Relaxed structures: Fm-3m Mg2Sn(111) on R-3m RbTmS2(0001)

3 cells of Mg2Sn(111) on 4 of RbTmS2(0001), with [11-2] along [1-210]; the film is strained by −3.5% and −3.5% in the plane and +1.7% along its normal. The learned potential PET-MAD placed the film on the substrate, for up to three pairs of terminations. DFT then relaxed up to 6 Å on each side of the interface, with the rest of the substrate held and the rest of the film rigid, and the same atoms of each slab alone.

The interface (36 Mg, 12 Rb, 24 S, 18 Sn and 12 Tm atoms), relaxed in r2SCAN+rVV10:
102
Lattice="-7.9634 0 0 3.9817 -6.8965 0 0 0 60.48" pbc="T T F"
Rb -2.012 -3.461 6.886
Rb -4.003 -0.012 6.886
S -3.984 -4.596 8.972
S -0.005 -4.599 8.954
S -1.996 -1.15 8.954
S -5.975 -1.148 8.972
Tm 2 -5.742 10.441
Tm 0.009 -2.294 10.441
Tm -2.012 -5.757 10.471
Tm -4.003 -2.309 10.471
S 0.009 -6.889 11.965
S 1.977 -3.454 11.966
S -1.982 -3.44 11.965
S -0.014 -0.006 11.966
Rb -3.982 -4.598 14.288
Rb 0 -4.598 14.288
Rb -5.973 -1.149 14.288
Rb -1.991 -1.149 14.288
S -1.991 -5.747 16.638
S 1.991 -5.747 16.638
S -3.982 -2.299 16.638
S 0 -2.299 16.638
Tm -1.991 -3.448 18.091
Tm 1.991 -3.448 18.091
Tm -3.982 0 18.091
Tm 0 0 18.091
S -3.982 -4.598 19.544
S 0 -4.598 19.544
S -5.973 -1.149 19.544
S -1.991 -1.149 19.544
Rb -1.991 -5.747 21.893
Rb 1.991 -5.747 21.893
Rb -3.982 -2.299 21.893
Rb 0 -2.299 21.893
S -3.977 -6.88 24.236
S -0.009 -6.888 24.247
S -5.968 -3.436 24.235
S -1.998 -3.443 24.25
Tm -4.005 -4.596 25.706
Tm 0.017 -4.576 25.692
Tm -5.997 -1.15 25.705
Tm -1.975 -1.124 25.69
S -3.999 -2.281 27.129
S 0.002 -2.285 27.148
S -2 -5.744 27.154
S 1.995 -5.723 27.152
Rb -2.023 -3.427 29.149
Rb 0.026 -6.879 29.198
Mg 1.539 -3.878 31.958
Mg -2.52 -6.221 32.14
Mg -2.444 -1.601 32.399
Sn 2.819 -6.17 32.918
Sn -1.116 -3.937 32.879
Sn -5.129 -1.604 32.884
Mg 0.173 -6.18 34.019
Mg -3.82 -3.921 34.013
Mg 0.216 -1.624 34.011
Mg 2.84 -6.203 35.896
Mg -1.139 -3.904 35.889
Mg -5.117 -1.602 35.891
Sn 0.187 -6.204 36.927
Sn -3.794 -3.906 36.927
Sn 0.187 -1.607 36.927
Mg -2.47 -6.204 37.94
Mg 1.512 -3.905 37.94
Mg -2.47 -1.607 37.94
Mg 0.187 -6.204 39.868
Mg -3.795 -3.905 39.868
Mg 0.187 -1.606 39.868
Sn -2.467 -6.204 40.884
Sn 1.515 -3.906 40.884
Sn -2.467 -1.607 40.884
Mg 2.839 -6.204 41.897
Mg -1.142 -3.905 41.897
Mg -5.124 -1.607 41.897
Mg -2.467 -6.204 43.825
Mg 1.514 -3.905 43.825
Mg -2.467 -1.606 43.825
Sn 2.842 -6.204 44.841
Sn -1.14 -3.906 44.841
Sn -5.122 -1.607 44.841
Mg 0.185 -6.204 45.854
Mg -3.797 -3.905 45.854
Mg 0.185 -1.607 45.854
Mg 2.842 -6.204 47.782
Mg -1.14 -3.905 47.782
Mg -5.122 -1.606 47.782
Sn 0.187 -6.204 48.798
Sn -3.794 -3.906 48.798
Sn 0.187 -1.607 48.798
Mg -2.467 -6.205 49.834
Mg 1.515 -3.906 49.834
Mg -2.467 -1.607 49.834
Mg 0.19 -6.207 51.704
Mg -3.792 -3.908 51.704
Mg 0.19 -1.609 51.704
Sn -2.467 -6.208 52.811
Sn 1.515 -3.909 52.811
Sn -2.467 -1.61 52.811
Mg 2.843 -6.207 53.584
Mg -1.139 -3.908 53.584
Mg -5.121 -1.609 53.584

The strained slab of Fm-3m Mg2Sn(111) alone (36 Mg and 18 Sn atoms), relaxed in r2SCAN+rVV10:
54
Lattice="-7.9634 0 0 3.9817 -6.8965 0 0 0 34.56" pbc="T T F"
Mg -2.462 -6.176 6.588
Mg 1.52 -3.877 6.589
Mg -2.462 -1.578 6.588
Sn 2.845 -6.178 7.326
Sn -1.136 -3.879 7.324
Sn -5.118 -1.581 7.325
Mg 0.188 -6.182 8.429
Mg -3.793 -3.884 8.429
Mg 0.188 -1.585 8.429
Mg 2.844 -6.182 10.312
Mg -1.138 -3.883 10.311
Mg -5.12 -1.584 10.312
Sn 0.187 -6.185 11.347
Sn -3.794 -3.886 11.347
Sn 0.187 -1.587 11.347
Mg -2.47 -6.185 12.36
Mg 1.512 -3.886 12.36
Mg -2.47 -1.587 12.36
Mg 0.187 -6.185 14.288
Mg -3.794 -3.886 14.288
Mg 0.187 -1.587 14.288
Sn -2.467 -6.185 15.304
Sn 1.515 -3.886 15.304
Sn -2.467 -1.587 15.304
Mg 2.84 -6.185 16.317
Mg -1.142 -3.886 16.317
Mg -5.124 -1.587 16.317
Mg -2.467 -6.185 18.245
Mg 1.514 -3.886 18.245
Mg -2.467 -1.587 18.245
Sn 2.842 -6.185 19.262
Sn -1.14 -3.886 19.262
Sn -5.122 -1.587 19.262
Mg 0.185 -6.185 20.275
Mg -3.797 -3.886 20.275
Mg 0.185 -1.587 20.275
Mg 2.842 -6.185 22.203
Mg -1.14 -3.886 22.203
Mg -5.122 -1.587 22.203
Sn 0.187 -6.185 23.219
Sn -3.794 -3.886 23.219
Sn 0.187 -1.587 23.219
Mg -2.467 -6.186 24.255
Mg 1.515 -3.887 24.255
Mg -2.467 -1.588 24.255
Mg 0.19 -6.188 26.124
Mg -3.792 -3.889 26.124
Mg 0.19 -1.59 26.124
Sn -2.467 -6.188 27.231
Sn 1.515 -3.889 27.231
Sn -2.467 -1.59 27.231
Mg 2.843 -6.187 28.005
Mg -1.139 -3.888 28.005
Mg -5.121 -1.59 28.005
